Computed properties of Fr3HBr2 (P-3m1)

This crystal was built from Fr3HCl2 (P-3m1; itself a constructed crystal) by replacing Cl by Br.

We optimised the atoms and lattice with plane-wave HSE06 in our DFT code, keeping the symmetry. We then ran PBEsol+SOC (VASP) on the result. For comparison we relaxed it with r2SCAN (our DFT code) and r2SCAN+SOC (our DFT code).

Computing times, on virtual CPUs of a shared AMD EPYC server
Method | k-points | One run
HSE06 (our DFT code) | 6×6×2 | 56 s on 2 CPUs
r2SCAN (our DFT code) | 6×6×2 | 25 s on 1 CPU
PBEsol+SOC (VASP) | 6×6×2 | not given
HLE17 (VASP) | 6×6×2 | not given
r2SCAN+SOC (our DFT code) | 6×6×2 | 49 s on 1 CPU
HSEsol (our DFT code) | 5×5×2 | 48 s on 2 CPUs
One run is the wall time to compute the 6-atom cell from scratch, at fixed geometry with those k-points, plus any analysis of its bands, orbitals and charges, which differs between methods. Semilocal runs correct the energies, forces and stresses of HSEsol (our DFT code) for a coarse k-mesh, and a single run's time leaves them out.

The formation energy's elemental references include the Br2 molecule.

The crystal is trigonal (P-3m1). Its primitive cell in extended XYZ format, in Å:
6
Lattice="5.0862 0 0 -2.5431 4.4048 0 0 0 12.5869" pbc="T T T"
H 0 0 6.293
Br 0 2.937 10.323
Br 2.543 1.468 2.264
Fr 0 0 0
Fr 0 2.937 4.525
Fr 2.543 1.468 8.062

Property | HSE06 | r2SCAN | r2SCAN+SOC | PBEsol+SOC
Band gap (eV) | 3.46 | 2.97 | 2.97 | 2.37
Formation energy (eV/atom) | −1.279 | −1.411 | −1.412 | n/a
Volume per atom (Å³) | 47.00 | 46.27 | 46.00 | n/a
Bulk modulus (GPa) | 9 | 10 | n/a | n/a
Harmonic-mean electron mass (m_e) | n/a | 0.436 | 0.435 | n/a
Shear modulus (GPa) | 5 | 5 | n/a | n/a
Debye temperature from elasticity (K) | 91 | 91 | n/a | n/a

In HSE06 the gap is indirect. The machine-learned potential PET-MAD-S 1.6+D3(BJ) disagrees on the volume per atom, giving 42.03 Å³. HLE17 in the program VASP disagrees on the harmonic-mean electron mass, giving 0.551 m_e.

At 0 K, PBEsol in our DFT code finds no imaginary vibration at the zone centre.